Relaxed structures from a DFT study of N on O's site next to Ti on Ga's site in Ga2O3 (C2/m)

They can include metastable forms and reference structures, such as a clean host or a free molecule. Learned potentials proposed many of the starting structures, and made any amorphous part.

A periodic cell (Ga67NO101Ti), relaxed in DD-r2SCAN (26.5% exact exchange):
170
Lattice="-3.3153 -4.5262 -11.2031 -1.3831 -12.0698 5.6015 -10.7797 6.0349 -5.6015" pbc="T T T"
Ga -13.401 1.508 -15.155
O -12.945 -4.529 -13.395
O -12.949 -1.51 -13.393
O -12.951 1.508 -13.393
Ga -10.09 -3.023 -12.852
Ga -10.091 -0.007 -12.854
O -9.104 -4.531 -12.563
O -9.104 -1.515 -12.566
Ga -13.289 -6.036 -12.241
Ga -13.289 -3.02 -12.243
Ga -13.29 0 -12.241
O -11.417 -6.036 -11.561
O -5.337 -4.527 -11.559
O -11.417 -3.019 -11.561
O -11.418 -0.004 -11.562
O -13.459 -4.525 -10.85
O -13.46 -7.544 -10.846
O -7.374 -6.036 -10.845
O -7.376 -3.018 -10.844
O -13.458 -1.509 -10.847
Ga -11.592 -10.565 -10.164
Ga -11.594 -7.544 -10.151
Ga -5.501 -6.037 -10.16
Ga -11.59 -4.523 -10.165
Ga -5.502 -3.019 -10.164
Ga -11.586 -1.505 -10.167
Ga -11.589 1.513 -10.166
O -9.687 -7.543 -9.85
O -3.608 -6.036 -9.837
O -9.691 -4.521 -9.834
O -9.689 -1.506 -9.839
O -9.689 1.512 -9.843
Ga -8.711 -9.059 -9.575
Ga -8.711 -6.028 -9.575
Ga -8.703 -3.012 -9.554
Ga -8.707 0.003 -9.553
O -11.933 -12.075 -9.013
O -11.945 -9.066 -9.02
O -5.844 -7.544 -9.004
O -11.945 -6.02 -9.02
O -5.848 -4.527 -9.013
O -11.93 -3.011 -9.015
O -5.844 -1.509 -9.013
O -11.926 0.004 -9.014
O -11.933 3.019 -9.009
O -8.247 -12.079 -7.792
O -8.231 -9.057 -7.801
O -8.231 -6.03 -7.801
O -8.247 -3.008 -7.792
O -8.249 0.006 -7.792
Ga -5.392 -13.58 -7.251
Ga -5.391 -10.563 -7.251
Ga -5.392 -4.526 -7.251
Ga -11.476 -3.01 -7.253
Ga -11.475 0.005 -7.251
Ga -11.482 -9.052 -7.248
Ga -5.383 -7.545 -7.239
Ga -11.483 -6.035 -7.248
Ga -5.393 -1.507 -7.249
Ga -11.475 3.02 -7.249
O -4.406 -12.071 -6.966
O -10.484 -10.574 -6.973
O -4.402 -9.058 -6.968
N -10.462 -7.543 -6.965
O -4.404 -6.031 -6.966
O -10.485 -4.513 -6.974
O -4.409 -3.017 -6.964
O -10.488 -1.502 -6.966
O -10.488 1.512 -6.966
O -10.49 4.526 -6.96
Ti -8.711 -7.543 -6.689
Ga -8.592 -13.588 -6.639
Ga -8.598 -10.59 -6.63
Ga -8.599 -4.497 -6.63
Ga -2.514 -3.02 -6.638
Ga -8.593 -1.498 -6.639
Ga -8.593 1.513 -6.638
O -6.72 -13.58 -5.959
O -6.725 -10.562 -5.966
O -12.817 -9.068 -5.951
O -6.727 -4.526 -5.965
O -6.721 -1.508 -5.959
O -6.719 1.509 -5.959
O -6.682 -7.544 -5.931
O -12.818 -6.017 -5.95
O -8.759 -12.072 -5.241
O -8.752 -9.053 -5.236
O -8.753 -6.034 -5.236
O -2.683 -4.531 -5.243
O -8.761 -3.015 -5.241
O -2.682 -1.508 -5.242
O -8.76 0.001 -5.244
O -8.76 3.015 -5.244
Ga -6.882 -12.07 -4.56
Ga -6.871 -9.044 -4.564
Ga -12.973 -7.542 -4.564
Ga -6.872 -6.043 -4.564
Ga -6.884 -3.018 -4.56
Ga -6.887 -0.001 -4.563
Ga -6.889 3.016 -4.563
O -4.991 -15.088 -4.237
O -4.988 -12.071 -4.239
O -4.981 -9.057 -4.231
O -11.082 -7.542 -4.209
O -4.983 -6.033 -4.228
O -11.073 -4.526 -4.242
O -4.99 -3.018 -4.237
O -11.073 -1.508 -4.239
O -4.993 -0.001 -4.235
O -11.071 1.508 -4.238
Ga -3.999 -10.565 -3.95
Ga -4.001 -7.545 -3.952
Ga -10.091 -3.017 -3.95
Ga -4.007 -1.509 -3.951
Ga -10.087 0 -3.952
Ga -10.086 3.017 -3.951
Ga -4.005 -13.58 -3.95
Ga -10.091 -9.05 -3.949
Ga -10.092 -6.033 -3.949
Ga -4.002 -4.525 -3.949
O -7.222 -10.558 -3.415
O -7.228 -7.543 -3.405
O -7.224 -4.529 -3.415
O -7.229 -1.51 -3.412
O -7.229 1.506 -3.411
O -3.556 -13.578 -2.187
O -3.554 -10.561 -2.187
O -9.631 -9.051 -2.189
O -3.551 -7.543 -2.188
O -9.632 -6.033 -2.19
O -3.548 -4.526 -2.187
O -9.633 -3.018 -2.19
O -3.552 -1.51 -2.189
O -3.553 1.505 -2.19
Ga -6.776 -10.558 -1.651
Ga -6.778 -4.526 -1.651
Ga -6.775 -7.541 -1.644
Ga -6.777 -1.512 -1.649
O -5.793 -12.068 -1.363
O -5.792 -9.05 -1.36
O -5.79 -6.032 -1.357
O -11.871 -4.527 -1.364
O -5.788 -3.019 -1.366
Ga -3.898 -12.068 -1.036
Ga -3.896 -9.052 -1.037
Ga -9.977 -7.542 -1.039
Ga -3.893 -6.036 -1.04
Ga -9.975 -4.526 -1.037
Ga -3.892 -3.019 -1.041
Ga -3.892 -0.002 -1.04
O -2.023 -9.047 -0.358
O -8.104 -7.543 -0.355
O -2.021 -6.033 -0.357
O -8.103 -4.527 -0.358
O -2.022 -3.017 -0.353
O -4.069 -10.552 0.36
O -4.063 -7.541 0.359
O -10.147 -6.039 0.354
O -4.059 -4.525 0.358
Ga -2.193 -10.562 1.037
Ga -2.189 -7.544 1.037
Ga -2.186 -4.525 1.043
O -6.378 -9.053 1.368
O -6.378 -6.04 1.37
Ga -5.393 -10.562 1.65
Ga -5.389 -7.548 1.649
O -2.536 -12.069 2.194
O -2.529 -9.052 2.19
O -2.531 -6.035 2.19
Ga -2.077 -12.07 3.954

A periodic cell (Ga67NO101Ti, charge +2), relaxed in r2SCAN:
170
Lattice="-3.3555 -4.5596 -11.2827 -1.3864 -12.1589 5.6413 -10.8701 6.0794 -5.6413" pbc="T T T"
Ga -13.533 1.514 -15.268
O -13.038 -4.572 -13.477
O -13.053 -1.522 -13.491
O -13.058 1.517 -13.499
Ga -10.172 -0.011 -12.952
Ga -10.182 -3.043 -12.948
O -9.19 -4.564 -12.654
O -9.178 -1.527 -12.665
Ga -13.401 -6.083 -12.312
Ga -13.374 -3.047 -12.327
Ga -13.386 -0.001 -12.333
O -11.512 -6.092 -11.602
O -5.391 -4.571 -11.648
O -11.508 -3.045 -11.632
O -11.507 0.007 -11.647
O -13.572 -7.607 -10.895
O -7.441 -6.091 -10.939
O -13.552 -4.583 -10.901
O -7.444 -3.051 -10.933
O -13.557 -1.521 -10.928
Ga -11.685 -10.633 -10.219
Ga -11.704 -7.6 -10.213
Ga -5.552 -6.088 -10.246
Ga -11.682 -4.566 -10.205
Ga -5.567 -3.054 -10.234
Ga -11.678 -1.525 -10.234
Ga -11.689 1.514 -10.242
O -9.758 1.52 -9.952
O -3.645 -6.089 -9.923
O -9.771 -4.554 -9.892
O -9.771 -1.527 -9.909
O -9.792 -7.607 -9.848
Ga -8.795 -9.133 -9.693
Ga -8.799 -6.077 -9.693
Ga -8.769 -3.037 -9.621
Ga -8.784 -0.014 -9.622
O -12.042 -12.151 -9.081
O -5.921 -7.606 -9.074
O -5.936 -4.584 -9.079
O -12.033 -3.043 -9.067
O -5.927 -1.534 -9.077
O -12.021 0.007 -9.08
O -11.917 3.08 -9.099
O -11.975 -9.099 -9.012
O -11.974 -6.107 -9.003
O -8.304 -12.169 -7.853
O -8.414 -9.068 -7.857
O -8.417 -6.136 -7.855
O -8.316 0.015 -7.852
O -8.31 -3.033 -7.842
Ga -5.442 -13.679 -7.298
Ga -5.42 -10.651 -7.309
Ga -5.348 -7.609 -7.334
Ga -5.445 -4.567 -7.312
Ga -11.568 -3.032 -7.295
Ga -5.47 -1.524 -7.303
Ga -11.568 0.002 -7.302
Ga -11.554 3.048 -7.296
Ga -11.582 -9.138 -7.226
Ga -11.586 -6.065 -7.219
O -4.437 -12.168 -7.009
O -10.555 -10.649 -7.01
O -4.416 -9.14 -7.007
O -4.429 -6.07 -7.014
O -10.563 -4.552 -6.995
O -4.475 -3.043 -7.018
O -10.573 -1.515 -7.011
O -10.575 1.523 -7.023
O -10.555 4.567 -7.049
Ga -8.657 -13.702 -6.698
Ga -8.656 -10.703 -6.666
Ti -8.551 -7.602 -6.718
Ga -8.668 -4.5 -6.658
Ga -2.579 -3.055 -6.714
Ga -8.671 -1.498 -6.686
Ga -8.677 1.529 -6.696
N -10.637 -7.6 -6.411
O -6.78 -13.684 -5.998
O -6.774 -10.631 -6.021
O -12.97 -9.129 -5.995
O -6.743 -7.604 -6.041
O -12.975 -6.069 -5.989
O -6.788 -4.577 -6.013
O -6.795 -1.518 -5.99
O -6.802 1.544 -6.015
O -8.826 -12.165 -5.28
O -8.748 -9.137 -5.283
O -8.753 -6.067 -5.276
O -2.706 -4.557 -5.279
O -8.839 -3.037 -5.265
O -2.779 -1.52 -5.285
O -8.842 0.008 -5.282
O -8.836 3.051 -5.307
O -10.977 -7.599 -4.913
Ga -13.218 -7.598 -4.653
Ga -6.943 -12.182 -4.586
Ga -6.89 -9.154 -4.557
Ga -6.962 -3.023 -4.578
Ga -6.974 0.012 -4.585
Ga -6.947 3.046 -4.6
Ga -6.896 -6.047 -4.549
O -5.049 -15.21 -4.266
O -5.042 -12.16 -4.268
O -5.007 -9.122 -4.278
O -5.015 -6.086 -4.271
O -11.151 -4.555 -4.296
O -5.063 -3.054 -4.26
O -11.171 -1.509 -4.255
O -5.072 0.014 -4.267
O -11.159 1.523 -4.259
Ga -4.063 -13.687 -3.973
Ga -4.032 -10.651 -3.978
Ga -10.094 -9.182 -4.03
Ga -4.012 -7.603 -3.979
Ga -10.098 -6.011 -4.021
Ga -4.039 -4.556 -3.984
Ga -10.181 -3.019 -3.959
Ga -4.112 -1.515 -3.977
Ga -10.167 0.004 -3.965
Ga -10.156 3.038 -3.983
O -7.265 -7.601 -3.452
O -7.299 -10.651 -3.433
O -7.306 -4.55 -3.417
O -7.31 -1.513 -3.421
O -7.314 1.535 -3.436
O -9.751 -9.077 -2.263
O -9.747 -6.107 -2.251
O -3.6 -13.68 -2.2
O -3.581 -10.639 -2.204
O -3.561 -7.601 -2.206
O -3.555 -4.554 -2.216
O -9.696 -3.049 -2.19
O -3.568 -1.521 -2.226
O -3.556 1.506 -2.22
Ga -6.837 -10.635 -1.654
Ga -6.816 -7.593 -1.662
Ga -6.827 -4.551 -1.644
Ga -6.84 -1.517 -1.65
O -5.865 -12.162 -1.375
O -5.834 -9.118 -1.384
O -5.827 -6.07 -1.379
O -11.961 -4.558 -1.374
O -5.838 -3.034 -1.344
Ga -3.972 -12.147 -1.066
Ga -3.912 -6.081 -1.061
Ga -3.914 -3.039 -1.069
Ga -3.922 -0.004 -1.063
Ga -3.925 -9.118 -1.046
Ga -10.049 -7.594 -1.035
Ga -10.062 -4.558 -1.037
O -2.036 -9.127 -0.354
O -8.17 -7.589 -0.376
O -2.033 -6.076 -0.356
O -2.03 -3.038 -0.366
O -8.17 -4.571 -0.341
O -4.083 -4.556 0.345
O -4.106 -10.64 0.367
O -4.087 -7.599 0.354
O -10.214 -6.065 0.357
Ga -2.217 -10.631 1.046
Ga -2.191 -4.565 1.039
Ga -2.208 -7.596 1.051
O -6.431 -9.114 1.37
O -6.418 -6.093 1.377
Ga -5.448 -10.637 1.658
Ga -5.418 -7.612 1.656
O -2.438 -12.196 2.186
O -2.547 -9.124 2.209
O -2.572 -6.07 2.211
Ga -2.077 -12.158 3.989

A periodic cell (Ga67NO101Ti, charge +1, net moment 1 μB), relaxed in r2SCAN:
170
Lattice="-3.3555 -4.5596 -11.2827 -1.3864 -12.1589 5.6413 -10.8701 6.0794 -5.6413" pbc="T T T"
Ga -13.526 1.518 -15.262
O -13.047 -4.566 -13.486
O -13.061 -1.521 -13.488
O -13.053 1.522 -13.491
Ga -10.18 -0.015 -12.95
Ga -10.181 -3.046 -12.944
O -9.184 -1.529 -12.657
O -9.19 -4.566 -12.648
Ga -13.412 -6.079 -12.326
Ga -13.393 -3.045 -12.33
Ga -13.393 0.004 -12.33
O -11.519 -6.086 -11.628
O -5.394 -4.567 -11.64
O -11.514 -3.043 -11.637
O -11.512 -0.002 -11.643
O -13.587 -7.601 -10.92
O -7.444 -6.089 -10.933
O -13.574 -4.563 -10.924
O -7.448 -3.047 -10.924
O -13.571 -1.52 -10.927
Ga -11.697 -10.645 -10.239
Ga -11.719 -7.599 -10.232
Ga -5.551 -6.084 -10.24
Ga -11.695 -4.554 -10.232
Ga -5.563 -3.05 -10.232
Ga -11.684 -1.517 -10.234
Ga -11.688 1.522 -10.234
O -3.646 -6.084 -9.911
O -9.78 -4.552 -9.892
O -9.774 -1.519 -9.903
O -9.768 1.526 -9.923
O -9.802 -7.601 -9.834
Ga -8.799 -9.131 -9.685
Ga -8.799 -6.07 -9.684
Ga -8.777 -3.033 -9.614
Ga -8.79 0.002 -9.612
O -12.044 -12.162 -9.079
O -12.049 -9.129 -9.078
O -5.915 -7.602 -9.07
O -12.049 -6.071 -9.074
O -5.926 -4.574 -9.075
O -12.041 -3.035 -9.076
O -5.919 -1.53 -9.074
O -12.032 0.005 -9.077
O -12.023 3.047 -9.077
O -8.331 -9.09 -7.871
O -8.332 -6.108 -7.87
O -8.312 -12.16 -7.842
O -8.313 -3.038 -7.838
O -8.31 0.007 -7.845
Ga -5.447 -13.679 -7.303
Ga -5.442 -10.645 -7.307
Ga -11.605 -9.148 -7.299
Ga -5.369 -7.602 -7.319
Ga -11.607 -6.051 -7.295
Ga -5.445 -4.559 -7.306
Ga -11.573 -3.024 -7.303
Ga -5.452 -1.522 -7.301
Ga -11.57 0.007 -7.303
Ga -11.566 3.043 -7.302
O -4.453 -12.161 -7.015
O -10.568 -10.652 -7.029
O -4.434 -9.136 -7.012
N -10.573 -7.599 -6.958
O -4.435 -6.066 -7.012
O -10.573 -4.546 -7.024
O -4.459 -3.041 -7.011
O -10.575 -1.511 -7.013
O -10.574 1.524 -7.017
O -10.57 4.563 -7.038
Ti -8.579 -7.6 -6.77
Ga -8.664 -13.694 -6.69
Ga -8.681 -10.686 -6.652
Ga -2.551 -3.042 -6.69
Ga -8.669 -1.503 -6.685
Ga -8.667 1.528 -6.691
Ga -8.686 -4.513 -6.648
O -6.782 -13.68 -5.996
O -6.792 -10.624 -6.011
O -12.929 -9.135 -5.993
O -6.743 -7.6 -6.018
O -12.933 -6.061 -5.991
O -6.794 -4.575 -6.008
O -6.784 -1.523 -5.993
O -6.782 1.526 -5.999
O -8.834 -12.162 -5.274
O -8.812 -9.108 -5.292
O -8.815 -6.088 -5.29
O -2.706 -4.563 -5.283
O -8.838 -3.036 -5.27
O -2.716 -1.52 -5.283
O -8.834 0.002 -5.281
O -8.832 3.043 -5.292
Ga -6.945 -12.174 -4.585
Ga -6.926 -9.139 -4.568
Ga -13.093 -7.597 -4.598
Ga -6.928 -6.061 -4.568
Ga -6.946 -3.027 -4.586
Ga -6.951 0.005 -4.589
Ga -6.945 3.039 -4.595
O -11.14 -7.596 -4.385
O -5.043 -15.205 -4.263
O -5.04 -12.159 -4.268
O -5.027 -9.123 -4.271
O -5.03 -6.082 -4.268
O -11.161 -4.559 -4.279
O -5.042 -3.044 -4.261
O -11.169 -1.514 -4.261
O -5.043 0.001 -4.264
O -11.161 1.521 -4.261
Ga -4.054 -13.683 -3.974
Ga -4.037 -10.645 -3.978
Ga -10.165 -9.117 -3.99
Ga -4.032 -7.603 -3.981
Ga -10.169 -6.073 -3.989
Ga -4.038 -4.56 -3.983
Ga -10.183 -3.034 -3.967
Ga -4.052 -1.519 -3.983
Ga -10.167 0.001 -3.974
Ga -10.16 3.039 -3.982
O -7.3 -10.648 -3.433
O -7.285 -7.599 -3.447
O -7.298 -4.55 -3.431
O -7.3 -1.517 -3.429
O -7.301 1.523 -3.433
O -3.581 -13.68 -2.202
O -3.577 -10.641 -2.205
O -9.704 -9.109 -2.221
O -3.573 -7.602 -2.208
O -9.705 -6.082 -2.22
O -3.571 -4.561 -2.211
O -9.703 -3.041 -2.199
O -3.574 -1.522 -2.212
O -3.567 1.514 -2.209
Ga -6.831 -10.639 -1.656
Ga -6.827 -7.597 -1.663
Ga -6.833 -4.555 -1.657
Ga -6.835 -1.521 -1.659
O -5.845 -12.161 -1.374
O -5.838 -9.118 -1.382
O -5.837 -6.074 -1.375
O -11.967 -4.559 -1.376
O -5.841 -3.039 -1.341
Ga -3.921 -6.085 -1.058
Ga -3.917 -3.041 -1.065
Ga -3.922 -0.002 -1.058
Ga -3.94 -12.157 -1.047
Ga -3.927 -9.121 -1.047
Ga -10.052 -7.597 -1.05
Ga -10.06 -4.562 -1.049
O -2.038 -9.115 -0.358
O -8.165 -7.594 -0.363
O -2.038 -6.074 -0.358
O -8.168 -4.559 -0.352
O -2.035 -3.04 -0.358
O -10.225 -6.08 0.35
O -4.089 -4.553 0.348
O -4.102 -10.632 0.359
O -4.094 -7.594 0.356
Ga -2.212 -10.635 1.048
Ga -2.207 -7.596 1.047
Ga -2.194 -4.561 1.043
O -6.424 -9.117 1.378
O -6.426 -6.087 1.385
Ga -5.434 -10.639 1.661
Ga -5.422 -7.607 1.665
O -2.542 -12.162 2.204
O -2.557 -9.117 2.206
O -2.57 -6.071 2.207
Ga -2.088 -12.158 3.98

A periodic cell (Ga67NO101Ti), relaxed in r2SCAN:
170
Lattice="-3.3555 -4.5596 -11.2827 -1.3864 -12.1589 5.6413 -10.8701 6.0794 -5.6413" pbc="T T T"
Ga -13.524 1.519 -15.26
O -13.053 -4.562 -13.489
O -13.057 -1.522 -13.487
O -13.059 1.519 -13.488
Ga -10.184 -3.045 -12.945
Ga -10.185 -0.006 -12.947
O -9.191 -4.564 -12.654
O -9.191 -1.526 -12.657
Ga -13.408 -6.08 -12.329
Ga -13.408 -3.042 -12.331
Ga -13.408 0 -12.329
O -11.52 -6.081 -11.64
O -5.393 -4.56 -11.639
O -11.519 -3.041 -11.64
O -11.52 -0.003 -11.641
O -13.579 -7.6 -10.925
O -7.445 -6.08 -10.925
O -13.578 -4.558 -10.93
O -7.448 -3.041 -10.923
O -13.576 -1.52 -10.926
Ga -11.695 -10.642 -10.235
Ga -11.698 -7.599 -10.222
Ga -5.556 -6.082 -10.231
Ga -11.693 -4.556 -10.236
Ga -5.557 -3.041 -10.235
Ga -11.688 -1.516 -10.238
Ga -11.691 1.525 -10.237
O -9.775 -7.599 -9.917
O -3.648 -6.081 -9.905
O -9.779 -4.554 -9.902
O -9.777 -1.517 -9.906
O -9.776 1.523 -9.911
Ga -8.791 -9.127 -9.643
Ga -8.791 -6.072 -9.643
Ga -8.783 -3.034 -9.618
Ga -8.787 0.004 -9.617
O -12.045 -12.164 -9.077
O -12.058 -9.133 -9.085
O -5.91 -7.6 -9.068
O -12.058 -6.065 -9.084
O -5.914 -4.56 -9.077
O -12.043 -3.033 -9.079
O -5.911 -1.52 -9.077
O -12.038 0.004 -9.079
O -12.046 3.041 -9.073
O -8.297 -9.124 -7.858
O -8.297 -6.075 -7.858
O -8.312 -12.167 -7.846
O -8.313 -3.031 -7.846
O -8.313 0.006 -7.847
Ga -5.443 -13.68 -7.304
Ga -5.442 -10.642 -7.306
Ga -11.579 -9.116 -7.302
Ga -5.433 -7.6 -7.291
Ga -11.581 -6.082 -7.301
Ga -5.443 -4.559 -7.305
Ga -11.574 -3.033 -7.306
Ga -5.444 -1.519 -7.303
Ga -11.573 0.004 -7.305
Ga -11.573 3.042 -7.303
O -4.45 -12.161 -7.018
O -10.575 -10.65 -7.025
O -4.445 -9.126 -7.02
N -10.554 -7.599 -7.021
O -4.446 -6.075 -7.018
O -10.576 -4.548 -7.026
O -4.453 -3.039 -7.015
O -10.578 -1.514 -7.018
O -10.578 1.523 -7.017
O -10.58 4.56 -7.011
Ga -8.668 -13.688 -6.687
Ga -8.674 -10.667 -6.675
Ti -8.781 -7.599 -6.747
Ga -8.676 -4.531 -6.675
Ga -2.542 -3.042 -6.686
Ga -8.669 -1.51 -6.687
Ga -8.668 1.524 -6.687
O -6.779 -13.68 -5.998
O -6.785 -10.639 -6.006
O -12.923 -9.135 -5.99
O -6.741 -7.6 -5.972
O -12.924 -6.062 -5.99
O -6.786 -4.56 -6.006
O -6.78 -1.52 -5.998
O -6.778 1.52 -5.999
O -8.835 -12.162 -5.279
O -8.826 -9.119 -5.276
O -8.827 -6.079 -5.276
O -2.711 -4.565 -5.282
O -8.836 -3.036 -5.28
O -2.711 -1.519 -5.282
O -8.834 0.001 -5.283
O -8.835 3.038 -5.283
Ga -6.941 -12.159 -4.591
Ga -6.931 -9.11 -4.596
Ga -13.079 -7.598 -4.595
Ga -6.932 -6.089 -4.597
Ga -6.943 -3.04 -4.591
Ga -6.945 0 -4.594
Ga -6.947 3.038 -4.594
O -5.035 -15.2 -4.265
O -5.033 -12.16 -4.267
O -5.026 -9.123 -4.259
O -5.028 -6.078 -4.256
O -11.163 -4.56 -4.271
O -5.034 -3.041 -4.265
O -11.163 -1.519 -4.266
O -5.037 -0.001 -4.263
O -11.162 1.519 -4.266
O -11.172 -7.598 -4.241
Ga -4.041 -13.681 -3.975
Ga -4.035 -10.643 -3.976
Ga -10.173 -9.117 -3.976
Ga -4.038 -7.601 -3.978
Ga -10.174 -6.078 -3.976
Ga -4.038 -4.558 -3.975
Ga -10.175 -3.039 -3.975
Ga -4.043 -1.52 -3.977
Ga -10.169 0 -3.977
Ga -10.169 3.039 -3.977
O -7.291 -10.636 -3.44
O -7.298 -7.599 -3.429
O -7.292 -4.563 -3.44
O -7.298 -1.521 -3.436
O -7.298 1.517 -3.435
O -3.577 -13.679 -2.202
O -3.576 -10.639 -2.202
O -9.7 -9.118 -2.204
O -3.572 -7.599 -2.203
O -9.7 -6.078 -2.206
O -3.569 -4.559 -2.202
O -9.701 -3.04 -2.205
O -3.573 -1.521 -2.204
O -3.574 1.516 -2.205
Ga -6.83 -10.636 -1.665
Ga -6.83 -7.596 -1.659
Ga -6.833 -4.56 -1.665
Ga -6.832 -1.523 -1.663
O -5.839 -12.157 -1.374
O -5.838 -9.117 -1.371
O -5.836 -6.076 -1.368
O -11.964 -4.56 -1.376
O -5.835 -3.041 -1.377
Ga -3.929 -12.157 -1.044
Ga -3.928 -9.119 -1.046
Ga -10.056 -7.598 -1.048
Ga -3.924 -6.081 -1.049
Ga -10.053 -4.56 -1.045
Ga -3.923 -3.041 -1.05
Ga -3.923 -0.002 -1.049
O -2.038 -9.114 -0.358
O -8.167 -7.599 -0.355
O -2.037 -6.077 -0.357
O -8.165 -4.56 -0.358
O -2.037 -3.039 -0.353
O -4.101 -10.63 0.36
O -4.094 -7.596 0.36
O -10.226 -6.083 0.354
O -4.09 -4.558 0.358
Ga -2.209 -10.641 1.046
Ga -2.204 -7.599 1.045
Ga -2.201 -4.558 1.052
O -6.425 -9.119 1.38
O -6.425 -6.085 1.383
Ga -5.432 -10.639 1.664
Ga -5.427 -7.604 1.664
O -2.562 -12.158 2.209
O -2.555 -9.119 2.205
O -2.558 -6.08 2.205
Ga -2.088 -12.159 3.979
